Crystal record: Ge2TeSSe2 (P21)

Ge2TeSSe2 was built from GeSSe (P21/c; itself a constructed crystal) by replacing 50% of the S by Te in an ordered pattern.

How was it computed?
Structure relaxed by rev-vdW-DF2 in the program VASP. Also run on that structure: the hybrid HSE06+D3(BJ) (VASP).

Computing times, on virtual CPUs of a shared Intel Xeon server
Method | k-points | One run
rev-vdW-DF2 (VASP) | 4×3×4 | not given
r2SCAN+D3(BJ) (GPAW) | 4×3×4 | 7 min on 2 CPUs
LC-ωPBE (VASP) | 2×2×2 | not given
HSE06+D3(BJ) (VASP) | 2×2×2 | not given
One run is the wall time to compute the 12-atom cell from scratch, at fixed geometry with those k-points, plus any analysis of its bands, orbitals and charges, which differs between methods.

Spin-orbit coupling is left out of the properties listed below, though the crystal holds Te. The formation energy's elemental references include the S8 molecule.

What does the calculation predict?
Band gap (eV): rev-vdW-DF2 gives 0.71, HSE06+D3(BJ) gives 1.54
Formation energy (eV/atom): rev-vdW-DF2 gives −0.185
Volume per atom (Å³): rev-vdW-DF2 gives 28.14

In rev-vdW-DF2 the gap is indirect; the valence edge is mainly Te p and Se p; the conduction edge is mainly Se p and Ge s. LC-ωPBE typically makes a semiconductor's gap 4.5 eV too wide. The hybrid LC-ωPBE in the program VASP disagrees on the band gap, giving 6.14 eV.

What is known of its stability?
At 0 K, the machine-learned potential PET-MAD-S 1.6+D3(BJ) finds no imaginary vibration in a supercell of 48 atoms.

Where are the atoms?
The crystal is monoclinic (P21). Its primitive cell in fractional coordinates:
a, b, c = 6.777, 7.929, 6.609 Å; α, β, γ = 90°, 108.06°, 90°
Te 0.2788 0.0923 0.5405
Te 0.7212 0.5923 0.9595
S 0.7319 0.8823 0.4778
S 0.2681 0.3823 0.0222
Ge 0.1437 0.1464 0.1323
Ge 0.8685 0.8649 0.8375
Ge 0.8563 0.6464 0.3677
Ge 0.1315 0.3649 0.6625
Se 0.2284 0.6248 0.5301
Se 0.7575 0.3893 0.5082
Se 0.7716 0.1248 0.9699
Se 0.2425 0.8893 0.9918